Relaxed structures: amorphous SiO2/HfO2 with an oxide layer of 75% Tb and 25% Po

Each slab has the added oxide between SiO2 below and HfO2 above. Learned potentials melted, quenched and relaxed it. DFT then relaxed only its middle, for up to 12 steps.

A slab (Hf24O109Po2Si24Tb6), relaxed in r2SCAN:
165
Lattice="10.5 0 0 0 10.5 0 0 0 29" pbc="T T F"
O 3.78 10.468 5.107
O 1.109 0.936 5.185
O 9.047 0.356 5.396
O 6.567 9.819 5.365
O 8.426 7.992 5.524
Si 2.573 0.771 5.866
Si 8.095 9.594 5.898
Si 10.237 1.318 6.02
O 10.096 2.97 6.031
O 6.473 6.124 6.022
Si 5.128 10.182 6.031
O 3.135 2.263 6.205
O 8.878 5.301 6.269
Si 7.968 6.648 6.38
O 5.051 3.951 6.55
O 5.435 1.147 6.713
O 4.681 8.892 6.916
Si 4.541 2.48 7.001
Si 9.962 4.317 6.993
Si 5.628 5.337 7.173
O 0.673 5.413 7.272
O 2.347 10.496 7.302
O 8.275 9.634 7.51
O 10.433 0.871 7.575
O 2.32 7.533 7.691
O 4.578 6.407 7.781
O 7.896 7.128 7.949
Si 3.906 7.888 7.93
Si 0.96 6.769 8.166
O 10.276 7.886 8.154
Si 1.273 0.52 8.406
O 9.624 3.639 8.44
O 6.603 4.826 8.372
Si 8.754 8.41 8.462
O 4.354 2.448 8.607
O 1.964 1.783 9.233
O 4.178 8.321 9.419
O 1.327 9.858 9.56
O 0.99 6.267 9.71
Si 3.513 1.78 9.805
Si 9.183 3.895 9.987
Si 6.632 5.298 9.954
O 8.516 8.808 10.007
O 3.948 0.28 10.217
O 8.229 5.194 10.269
O 6.051 6.765 10.384
O 10.041 0.632 10.535
O 8.302 2.595 10.522
Si 4.493 7.276 10.626
O 3.59 5.996 10.651
O 6.118 9.526 10.838
O 5.868 4.272 10.932
O 10.423 3.948 10.968
Si 0.816 10.262 11.045
O 3.772 2.714 11.096
Po 1.795 4.963 11.067
Si 7.633 9.311 11.267
Si 8.964 1.429 11.402
Si 4.644 9.892 11.398
O 4.121 8.361 11.82
O 7.932 0.299 11.887
O 1.595 0.877 12.05
Si 4.891 3.526 11.986
O 0.699 9.029 12.03
O 7.983 8.265 12.481
O 1.121 6.021 12.562
O 9.72 1.999 12.739
O 4.418 0.157 12.776
O 5.937 2.655 12.887
O 3.953 4.418 12.956
Si 0.779 1.793 13.194
Tb 10.28 7.495 13.217
O 1.532 3.151 13.532
Po 7.833 3.834 13.642
Tb 2.607 9.918 13.971
Si 7.745 8.663 14.127
Tb 5.826 0.963 14.449
O 6.357 9.328 14.362
O 9.059 9.587 14.385
O 0.807 0.772 14.451
O 6.61 5.071 14.582
Hf 2.991 4.026 14.703
O 8.24 7.273 14.825
O 0.995 8.306 14.786
O 7.756 2.288 14.919
O 9.166 4.544 15.078
O 3.791 0.789 15.175
O 4.73 3.414 15.514
O 2.071 5.571 15.485
Hf 10.441 9.891 15.797
Hf 7.585 5.885 16.164
O 2.106 2.834 16.259
O 1.944 9.949 16.353
Tb 0.404 4.388 16.466
O 6.612 0.796 16.608
Tb 1.78 7.524 16.855
Hf 2.987 1.141 16.958
Hf 8.155 2.057 16.972
O 9.251 0.348 17.146
Si 5.033 3.673 17.078
O 6.668 3.986 17.311
O 9.256 5.78 17.291
O 6.407 7.059 17.254
O 10.357 8.591 17.407
O 4.094 4.94 17.558
O 10.027 2.767 17.715
O 4.653 2.247 17.824
O 4.233 10.009 17.808
O 1.145 5.782 18.204
Hf 5.924 0.492 18.479
O 7.385 1.892 18.848
O 2.009 0.77 18.86
O 2.579 7.846 18.853
O 7.349 9.378 18.852
Hf 9.38 9.63 18.897
Hf 6.566 7.493 19.132
Hf 9.82 5.973 19.194
Hf 3.159 5.351 19.256
Hf 0.681 2.399 19.426
O 2.167 3.711 19.397
O 7.721 5.892 19.379
Hf 3.216 9.609 19.505
Tb 6.971 3.831 19.808
O 9.989 0.729 19.923
O 4.814 7.844 19.939
O 9.707 7.866 19.9
O 9.851 4.114 19.976
O 4.85 4.46 19.989
O 4.679 0.519 20.052
O 0.883 2.506 21.608
O 6.136 2.506 21.613
O 0.886 6.002 21.606
O 6.135 6.008 21.614
O 0.885 9.503 21.607
O 6.138 9.503 21.612
O 3.61 2.509 21.809
O 8.856 2.507 21.801
O 3.609 6.01 21.808
O 8.858 6.01 21.8
O 3.608 9.51 21.809
O 8.86 9.507 21.802
Hf 4.724 0.759 22.101
Hf 9.973 0.759 22.089
Hf 4.724 4.26 22.098
Hf 9.973 4.258 22.087
Hf 4.722 7.761 22.1
Hf 9.974 7.758 22.088
Hf 2.137 2.507 23.194
Hf 7.39 2.506 23.195
Hf 2.136 6.006 23.194
Hf 7.392 6.008 23.195
Hf 2.135 9.507 23.195
Hf 7.392 9.504 23.195
O 0.844 0.757 23.562
O 3.284 0.758 23.625
O 6.098 0.757 23.57
O 8.539 0.756 23.617
O 0.843 4.258 23.562
O 3.285 4.258 23.622
O 6.097 4.26 23.57
O 8.537 4.258 23.614
O 0.843 7.758 23.562
O 3.282 7.758 23.623
O 6.096 7.762 23.57
O 8.54 7.756 23.618

A slab (Hf24O109Po2Si24Tb6), relaxed in r2SCAN:
165
Lattice="10.5 0 0 0 10.5 0 0 0 29" pbc="T T F"
O 0.8 4.905 5.121
O 2.121 7.28 5.105
O 3.674 9.359 5.41
O 4.831 1.484 5.514
O 0.813 2.128 5.466
O 10.127 7.461 5.476
O 3.021 3.514 5.581
Si 0.868 6.426 5.688
O 6.137 9.443 5.745
Si 1.425 3.586 5.869
O 0.05 10.174 5.879
Si 4.831 10.38 5.988
Si 3.241 7.932 6.076
Si 4.372 2.923 6.27
O 5.405 4.219 6.254
O 4.287 6.705 6.261
Si 9.913 8.779 6.429
O 6.742 6.724 6.497
Si 0.687 0.964 6.616
Si 6.857 8.357 6.741
O 8.355 8.876 6.659
Si 5.452 5.758 6.868
O 1.055 6.288 7.307
O 2.126 0.716 7.359
O 1.073 3.748 7.444
O 2.691 8.242 7.594
O 4.603 10.493 7.581
O 10.264 1.556 7.84
O 4.023 2.496 7.813
O 0.096 8.623 7.891
Si 3.498 0.993 8.211
Si 1.317 7.613 8.197
O 6.269 8.581 8.227
O 5.309 5.519 8.474
Si 0.381 2.865 8.599
O 9.57 3.7 9.135
O 6.94 3.286 9.475
Si 6.181 4.74 9.626
O 1.19 7.138 9.729
O 3.413 0.939 9.777
Si 6.554 8.989 9.772
O 7.792 10.021 9.761
O 1.394 2.816 9.858
O 7.471 5.654 9.931
Si 8.453 3.144 10.184
O 9.026 1.605 10.406
O 5.239 9.667 10.453
O 10.319 9.734 10.652
Si 8.901 0.059 10.799
O 2.581 9.269 10.795
O 5.189 4.815 10.889
O 7.004 7.906 10.885
Si 3.821 10.33 10.859
Si 0.489 6.546 11.074
O 9.389 6.673 11.203
Si 1.593 3.495 11.339
Si 7.774 6.517 11.253
O 1.075 5.079 11.362
Si 1.138 9.282 11.509
O 3.164 3.482 11.71
O 8.509 3.685 11.69
Si 4.678 3.846 12.068
O 0.883 7.764 12.143
O 3.943 0.537 12.276
O 5.696 2.656 12.322
O 8.441 0.012 12.384
O 0.908 2.623 12.467
O 7.259 6.082 12.716
O 1.114 10.193 12.825
Tb 6.139 0.774 13.193
Tb 9.443 2.482 13.233
O 4.548 4.696 13.518
Tb 9.829 9.19 13.889
Tb 2.874 0.122 14.138
O 4.938 9.576 14.064
Po 6.398 5.229 14.456
O 7.574 1.883 14.58
O 9.955 4.142 14.564
O 9.93 0.537 15.008
O 4.644 1.751 14.959
O 6.356 7.159 15.057
O 9.44 7.345 15.102
O 1.355 8.938 15.12
O 7.698 9.548 15.255
O 1.894 1.742 15.479
Tb 3.307 3.523 15.457
O 3.458 7.469 15.739
Hf 5.055 8.588 15.693
Hf 9.901 5.498 15.825
Hf 8.104 0.857 16.114
O 4.909 4.949 16.1
Si 1.958 7.873 16.187
O 7.94 5.659 16.368
Si 4.791 1.173 16.518
O 1.172 6.424 16.459
Hf 8.075 7.969 16.485
O 4.022 10.246 16.458
Po 0.767 0.605 16.753
O 6.305 1.062 17.077
O 9.614 1.792 17.169
O 4.007 2.309 17.361
O 6.276 8.577 17.4
O 9.383 9.303 17.448
O 2.676 4.217 17.585
O 2.002 8.697 17.582
O 9.933 4.703 17.8
O 6.375 3.819 18.025
Hf 4.594 5.042 18.096
Hf 7.807 5.199 18.381
Hf 1.292 5.386 18.498
O 8.429 7.153 18.487
O 1.35 1.585 18.63
O 3.184 6.435 18.77
O 6.052 6.257 18.914
Hf 3.012 2.486 19.318
Tb 9.806 2.555 19.304
Hf 9.766 8.528 19.337
O 7.937 1.431 19.401
O 0.699 7.036 19.409
Hf 2.573 8.237 19.437
Hf 6.292 8.204 19.387
Hf 6.276 2.338 19.471
O 4.549 1.329 19.703
O 4.43 3.98 19.827
O 4.481 8.934 19.808
O 1.174 3.991 19.897
O 8.135 4.078 19.949
O 0.973 9.492 19.943
O 7.946 9.203 19.974
O 2.757 2.804 21.554
O 6.254 2.806 21.556
O 9.756 2.8 21.558
O 9.755 8.049 21.569
O 2.756 8.052 21.57
O 6.255 8.053 21.57
O 2.757 0.078 21.757
O 6.259 0.078 21.76
O 9.757 0.073 21.762
O 2.756 5.33 21.755
O 6.262 5.33 21.76
O 9.759 5.328 21.756
Hf 1.007 4.215 22.04
Hf 4.508 4.218 22.04
Hf 8.009 4.216 22.043
Hf 1.008 9.464 22.053
Hf 4.507 9.465 22.053
Hf 8.006 9.463 22.055
Hf 9.758 1.549 23.142
Hf 2.758 1.554 23.139
Hf 6.258 1.554 23.141
Hf 2.758 6.797 23.149
Hf 9.759 6.796 23.149
Hf 6.259 6.799 23.151
O 1.01 2.844 23.511
O 4.504 2.846 23.511
O 8.003 2.843 23.513
O 1.008 8.091 23.525
O 4.506 8.091 23.525
O 8.003 8.09 23.527
O 1.008 0.406 23.572
O 4.508 0.407 23.57
O 8.008 0.404 23.575
O 1.007 5.65 23.571
O 8.013 5.65 23.574
O 4.507 5.651 23.569

A slab (Hf24O109Po2Si24Tb6), relaxed in r2SCAN:
165
Lattice="10.5 0 0 0 10.5 0 0 0 29" pbc="T T F"
O 8.537 1.519 5.061
O 7.627 9.33 5.098
O 7.318 6.586 5.163
O 8.149 4.062 5.336
O 9.685 7.836 5.293
O 0.241 3.421 5.404
O 1.026 5.926 5.567
Si 9.214 2.897 5.72
O 5.529 4.662 5.708
Si 8.112 7.9 5.728
Si 7.677 0.293 5.792
Si 7.079 5.138 5.898
O 2.837 4.144 5.955
Si 0.442 7.311 6.146
O 6.146 0.677 6.225
Si 1.261 4.443 6.205
O 1.574 8.473 6.412
Si 4.309 4.074 6.634
O 4.557 2.524 6.946
O 8.451 0.153 7.21
O 9.367 2.627 7.318
O 7.882 7.853 7.349
Si 5.653 1.527 7.545
O 7.405 5.312 7.489
O 10.353 6.924 7.597
O 3.285 7.091 7.71
O 0.984 4.418 7.825
Si 2.449 8.462 7.795
Si 8.473 1.536 8.078
O 7.002 2.208 8.148
O 4.376 4.827 8.068
O 3.362 9.729 8.143
Si 7.291 6.694 8.338
O 5.745 7.101 8.486
Si 4.351 6.326 8.644
O 4.966 0.929 8.893
O 1.449 8.314 9.069
Si 0.206 7.286 9.163
Si 1.217 4.432 9.438
O 9.009 1.163 9.53
Si 3.815 10.475 9.511
O 8.029 6.542 9.703
O 0.573 5.866 9.897
O 2.493 0.627 10.22
O 0.405 3.273 10.207
O 4.083 6.468 10.215
O 2.626 4.472 10.261
O 9.848 7.89 10.384
O 4.485 9.501 10.599
O 8.058 9.423 10.723
Si 8.165 7.743 10.827
Si 8.974 0.256 10.854
O 0.009 10.421 11.204
Si 3.358 5.543 11.312
O 6.502 7.695 11.276
Si 1.532 0.396 11.534
Si 0.457 3.154 11.852
O 8.115 1.065 11.98
O 6.7 3.383 12.121
O 1.296 1.837 12.248
O 4.405 4.711 12.243
O 2.472 6.577 12.213
O 8.552 6.822 12.155
Po 5.753 9.282 12.167
O 9.385 3.295 12.255
Tb 0.202 6.258 12.346
O 2.241 9.945 12.602
Si 8.004 2.54 12.664
O 1.15 4.339 12.654
Si 5.736 4.292 13.085
O 4.537 8.205 13.234
O 6.524 5.636 13.607
Si 7.855 6.557 13.613
Hf 2.532 8.275 13.615
O 0.582 7.742 13.785
O 7.472 8.074 14.057
O 7.892 2.487 14.241
O 9.115 5.864 14.344
O 5.334 3.554 14.467
Po 2.7 3.16 14.7
O 6.299 10.144 15.172
O 0.874 2.737 15.257
O 2.495 8.448 15.524
Si 6.904 8.69 15.514
Tb 9.404 3.691 15.611
Tb 6.103 1.768 15.731
O 3.286 4.887 15.762
Tb 10.319 7.383 15.86
O 3.581 1.851 15.964
O 5.951 7.556 16.129
O 0.493 5.368 16.216
Tb 5.548 5.439 16.42
O 8.303 8.773 16.406
O 7.761 4.939 16.575
O 8.007 2.105 16.671
Hf 2.126 5.486 17.369
O 1.22 7.377 17.633
Tb 2.946 8.872 17.623
O 5.071 3.249 17.668
O 4.572 0.116 17.868
O 1.929 0.297 17.885
O 3.937 6.663 17.888
O 2.123 3.53 17.965
Hf 3.237 1.806 18.085
O 9.82 3.561 18.051
O 9.756 0.041 18.177
O 9.197 7.039 18.217
Hf 8.623 1.787 18.465
Hf 8.376 5.106 18.464
Hf 8.365 9 18.463
O 6.42 5.602 18.746
O 7.307 0.337 18.942
O 6.554 8.442 19.142
O 7.501 3.32 19.316
O 1.525 5.471 19.405
Hf 5.574 3.652 19.545
Hf 5.115 6.971 19.53
Hf 0.745 0.134 19.593
Hf 0.723 3.558 19.614
Hf 0.373 7.164 19.57
Hf 5.501 10.323 19.567
O 1.575 8.81 19.668
O 1.89 1.864 19.825
O 4.61 1.797 19.924
O 4.229 8.772 20.035
O 9.856 1.842 20.123
O 9.616 5.266 20.131
O 9.514 8.775 20.122
O 4.357 5.184 20.157
O 5.585 0.041 21.728
O 5.587 3.531 21.73
O 5.585 7.035 21.732
O 0.339 0.033 21.752
O 0.34 3.526 21.75
O 0.338 7.03 21.753
O 3.056 0.034 21.931
O 8.312 0.03 21.936
O 3.058 3.533 21.933
O 8.312 3.528 21.938
O 3.056 7.035 21.93
O 8.313 7.031 21.94
Hf 4.175 1.784 22.212
Hf 9.43 1.779 22.232
Hf 4.174 5.284 22.213
Hf 9.427 5.279 22.235
Hf 4.173 8.786 22.211
Hf 9.428 8.782 22.235
Hf 1.595 0.032 23.333
Hf 6.836 0.033 23.317
Hf 1.594 3.53 23.332
Hf 6.835 3.529 23.318
Hf 1.595 7.032 23.332
Hf 6.836 7.032 23.319
O 0.299 1.783 23.709
O 2.744 1.781 23.75
O 5.543 1.788 23.689
O 0.298 5.281 23.709
O 2.742 5.283 23.747
O 5.542 5.286 23.686
O 0.299 8.783 23.709
O 2.743 8.782 23.749
O 5.543 8.791 23.682
O 7.985 1.778 23.751
O 7.982 5.279 23.75
O 7.983 8.782 23.752

A slab (Hf24O109Po2Si24Tb6), relaxed in r2SCAN:
165
Lattice="10.5 0 0 0 10.5 0 0 0 29" pbc="T T F"
O 0.289 7.352 5.062
O 8.168 8.371 5.06
O 7.539 0.433 5.22
O 5.524 9.154 5.192
O 8.546 5.795 5.269
O 2.95 8.216 5.267
O 7.878 3.098 5.596
Si 9.219 7.242 5.595
Si 7.068 9.426 5.662
O 3.415 0.221 5.922
Si 4.06 9.236 5.921
O 9.895 1.526 5.989
O 10.325 4.081 5.967
Si 1.636 7.568 5.988
Si 8.265 1.59 6.097
O 1.94 2.366 6.115
Si 8.732 4.411 6.088
Si 0.412 2.685 6.532
O 2.099 6.208 6.761
Si 2.875 1.327 6.966
O 9.375 7.399 7.212
O 1.203 8.597 7.178
O 7.112 9.356 7.294
O 4.313 8.902 7.472
O 4.19 2.051 7.612
O 8.316 4.594 7.632
O 7.849 1.303 7.676
O 6.369 6.802 7.92
O 9.588 9.929 7.926
Si 10.303 8.498 7.975
O 1.874 0.763 8.156
O 0.317 2.795 8.161
O 5.764 4.244 8.161
O 3.12 4.274 8.186
Si 2.657 5.803 8.236
Si 8.041 10.284 8.261
Si 6.973 5.286 8.412
Si 5.12 7.776 8.413
Si 4.426 3.384 8.514
O 3.954 6.67 8.691
Si 0.997 1.688 9.15
O 1.403 5.911 9.209
O 10.498 8.268 9.597
O 5.387 8.589 9.817
O 7.628 9.992 9.77
O 7.254 5.345 9.959
O 2.09 2.46 10.058
O 4.626 3.157 10.098
O 0.122 0.861 10.254
O 10.12 4.397 10.579
Si 0.84 5.355 10.603
Si 6.603 9.187 10.767
Si 0.389 8.269 11.167
O 8.589 2.046 11.274
O 7.273 7.805 11.325
Tb 8.148 4.205 11.486
O 2.044 4.639 11.483
O 0.857 6.725 11.5
Si 2.046 3.018 11.55
Si 9.999 1.429 11.688
Si 4.801 3.451 11.655
O 1.683 9.018 11.781
O 6.279 10.149 12.009
O 4.801 5.082 12.089
O 6.157 2.897 12.242
O 9.612 8.476 12.184
O 0.796 2.327 12.321
O 3.458 2.73 12.311
Tb 3.163 7.299 12.304
Si 8.29 7.492 12.535
O 8.881 6.007 12.601
O 9.592 0.484 12.946
Tb 7.337 1.249 13.15
O 4.037 9.124 13.351
Po 2.917 0.301 13.567
O 8.593 3.17 13.617
Si 5.271 5.3 13.671
O 7.623 8.004 13.937
O 6.83 5.109 14.012
O 2.09 6.432 13.955
O 4.869 6.845 14.024
Po 0.231 5.39 14.272
Tb 10.136 9.377 14.392
O 4.364 4.355 14.564
Si 7.748 3.917 14.742
O 10.146 7.178 14.782
Hf 5.7 8.851 14.784
O 1.648 10.041 14.815
O 4.175 1.173 14.928
O 6.881 10.465 15.074
O 6.709 2.843 15.356
O 8.819 4.811 15.587
Tb 3.299 6.257 15.806
Tb 8.286 6.991 16.049
Hf 4.754 2.755 16.089
O 1.118 5.171 16.092
O 4.096 8.866 16.088
O 9.12 9.086 16.254
O 6.545 8.236 16.486
O 3.622 4.256 16.765
Hf 7.619 10.118 17.067
O 8.878 1.068 17.6
O 3.335 1.595 17.566
Hf 3.819 10.046 17.66
O 5.807 0.38 17.834
O 9.638 6.574 17.783
O 5.725 3.215 17.866
O 5.679 6.046 17.862
O 2.609 6.409 17.93
Hf 0.688 5.189 18.099
O 2.12 9.313 18.485
O 9.908 3.769 18.615
Hf 4.242 4.731 18.58
O 7.763 8.703 18.8
O 2.128 4.002 18.928
O 4.494 8.645 19.021
Hf 9.459 1.982 19.229
Hf 6.032 7.396 19.215
Hf 5.761 1.843 19.345
Hf 2.567 2.132 19.416
Hf 2.639 7.7 19.437
Hf 9.229 7.487 19.456
O 0.739 1.236 19.827
O 0.717 6.58 19.817
O 4.116 0.758 19.923
O 7.647 1.336 19.942
O 4.311 3.262 19.9
O 7.748 6.326 19.93
O 4.256 6.299 19.982
O 2.467 2.248 21.567
O 5.964 2.245 21.566
O 9.467 2.243 21.566
O 2.46 7.497 21.562
O 5.966 7.494 21.564
O 9.469 7.494 21.564
O 2.465 4.97 21.757
O 5.967 4.968 21.757
O 9.466 4.965 21.753
O 2.467 10.222 21.758
O 5.966 10.218 21.756
O 9.466 10.218 21.755
Hf 0.717 0.838 22.049
Hf 4.217 0.839 22.05
Hf 7.717 0.836 22.048
Hf 0.715 6.088 22.046
Hf 4.216 6.086 22.045
Hf 7.718 6.085 22.046
Hf 2.466 3.503 23.15
Hf 5.966 3.501 23.149
Hf 9.466 3.501 23.148
Hf 2.465 8.751 23.146
Hf 5.965 8.751 23.145
Hf 9.466 8.75 23.146
O 0.716 2.21 23.521
O 4.217 2.211 23.522
O 7.716 2.209 23.517
O 0.716 7.459 23.519
O 4.212 7.461 23.513
O 7.718 7.459 23.516
O 0.714 4.652 23.575
O 4.215 4.653 23.575
O 7.718 4.652 23.576
O 0.715 9.901 23.576
O 4.216 9.901 23.575
O 7.715 9.9 23.575

A slab (Hf24O109Po2Si24Tb6), relaxed in r2SCAN:
165
Lattice="10.5 0 0 0 10.5 0 0 0 29" pbc="T T F"
O 8.62 4.161 5.034
O 5.714 4.137 5.226
O 0.747 5.16 5.192
O 2.702 7.331 5.319
O 5.277 7.773 5.506
O 7.341 6.293 5.643
O 3.892 2.138 5.654
Si 7.195 4.681 5.704
O 3.81 9.864 5.831
Si 10.064 4.243 5.853
O 3.202 4.806 5.942
Si 2.022 5.938 5.909
Si 4.367 3.67 6.077
Si 3.845 8.242 6.074
O 0.061 2.708 6.203
O 7.486 8.92 6.292
Si 6.628 7.547 6.36
O 9.301 0.423 6.472
Si 3.911 0.792 6.612
Si 8.727 9.537 7.123
O 7.202 4.192 7.242
O 9.757 8.275 7.205
Si 9.943 1.676 7.327
O 9.688 4.899 7.305
O 1.394 6.51 7.291
O 2.667 0.768 7.623
O 5.21 1.019 7.608
O 4.679 3.568 7.666
O 3.847 7.892 7.678
O 6.277 7.185 7.927
Si 0.535 7.675 8.012
Si 8.517 4.153 8.162
O 8.979 2.593 8.278
O 1.433 8.998 8.256
O 0.371 0.977 8.458
Si 5.148 2.332 8.595
O 8.257 10.079 8.574
Si 1.675 0.043 8.66
Si 4.896 7.31 8.784
O 6.536 2.653 9.418
O 0.103 7.029 9.435
O 8.278 5.055 9.461
O 4.243 6.026 9.51
O 4.027 2.119 9.735
O 4.952 8.401 9.939
O 2.324 0.124 10.12
Si 8.288 9.987 10.196
O 7.954 0.941 10.783
Si 3.512 1.022 10.815
Si 7.31 2.372 10.822
O 1.941 5.628 10.831
O 7.146 9.079 10.845
Si 0.583 6.513 10.887
O 9.684 9.547 10.868
Si 8.458 4.901 11.05
Si 3.573 5.877 11.014
O 4.829 0.093 11.145
O 8.656 3.277 11.224
Si 5.557 9.154 11.206
O 9.824 5.624 11.523
O 4.401 4.593 11.601
O 7.065 5.288 11.794
O 0.729 7.758 11.903
O 6.296 2.788 12.029
O 3.773 7.098 12.008
O 2.919 1.631 12.146
Si 10.338 9.068 12.31
Si 5.792 4.355 12.377
O 5.65 8.687 12.771
O 0.706 10.269 12.911
Tb 10.431 1.736 12.988
O 9.245 8.557 13.438
O 8.492 1.095 13.581
O 5.535 0.71 13.941
O 5.694 4.385 13.957
Tb 3.413 0.797 14.103
Po 4.521 7.455 14.108
Tb 7.219 9.786 14.228
O 1.497 2.275 14.4
Tb 6.852 2.387 14.446
O 1.711 7.08 14.514
Po 10.161 6.75 14.574
O 3.435 9.122 14.745
O 8.468 3.78 14.999
O 6.283 7.848 15.22
O 0.404 4.851 15.803
O 7.195 0.738 15.986
Si 9.56 3.92 16.146
O 8.775 6.326 16.077
O 3.518 1.794 16.174
Hf 1.841 3.01 16.221
Hf 2.168 8.148 16.166
O 3.808 6.955 16.339
O 0.081 7.917 16.262
O 10.319 2.507 16.493
Tb 6.729 6.396 16.9
O 9.044 4.476 17.638
O 2.022 9.734 17.623
O 2.31 4.436 17.69
O 5.193 4.787 17.739
O 5.117 9.994 17.832
Hf 6.969 0.541 17.87
Hf 10.124 6.364 17.891
O 1.739 7.039 17.91
O 8.702 9.852 17.85
O 1.78 1.91 17.959
Tb 10.293 0.917 18.142
Hf 3.663 0.988 18.126
Hf 3.642 6.127 18.217
O 5.553 1.975 18.304
O 8.301 7.083 18.49
O 5.531 7.23 18.505
O 8.266 1.932 18.597
Hf 1.803 3.463 19.446
Hf 5.233 3.648 19.375
Hf 1.727 8.693 19.408
Hf 8.902 3.594 19.493
O 10.495 7.63 19.475
Hf 5.063 8.836 19.485
Hf 8.809 8.757 19.48
O 3.529 2.386 19.633
O 0.062 2.434 19.726
O 0.044 4.986 19.702
O 3.4 7.609 19.689
O 7.046 4.452 19.918
O 3.55 4.892 19.931
O 6.95 9.806 19.859
O 0.034 10.062 19.918
O 3.429 10.165 19.878
O 1.76 3.666 21.573
O 5.259 3.672 21.571
O 8.767 3.666 21.573
O 1.763 8.915 21.581
O 5.262 8.92 21.579
O 8.771 8.915 21.582
O 1.759 0.944 21.776
O 5.261 0.946 21.771
O 8.763 0.942 21.775
O 1.762 6.194 21.774
O 5.263 6.198 21.766
O 8.764 6.195 21.771
Hf 0.013 5.081 22.059
Hf 3.512 5.084 22.055
Hf 7.012 5.085 22.054
Hf 0.013 10.33 22.067
Hf 3.509 10.332 22.064
Hf 7.011 10.333 22.063
Hf 1.76 2.421 23.161
Hf 5.26 2.421 23.155
Hf 8.761 2.419 23.159
Hf 1.763 7.667 23.166
Hf 5.264 7.668 23.161
Hf 8.766 7.666 23.164
O 0.01 3.715 23.535
O 3.51 3.716 23.53
O 7.009 3.715 23.525
O 0.016 8.962 23.544
O 3.511 8.964 23.537
O 7.014 8.964 23.535
O 0.009 1.273 23.589
O 3.511 1.276 23.586
O 7.009 1.275 23.584
O 0.012 6.52 23.587
O 3.516 6.521 23.583
O 7.013 6.522 23.582
